Relaxed crystal structures

YMnSi (P4/nmm), relaxed in PBEsol:
{"group": "P4/nmm", "origin": 2, "cell": {"a": 3.876, "c": 7.08}, "sites": [["Y", "2c", 0.25, 0.25, 0.3306], ["Mn", "2a", 0.75, 0.25, 0], ["Si", "2c", 0.25, 0.25, 0.8003]]}
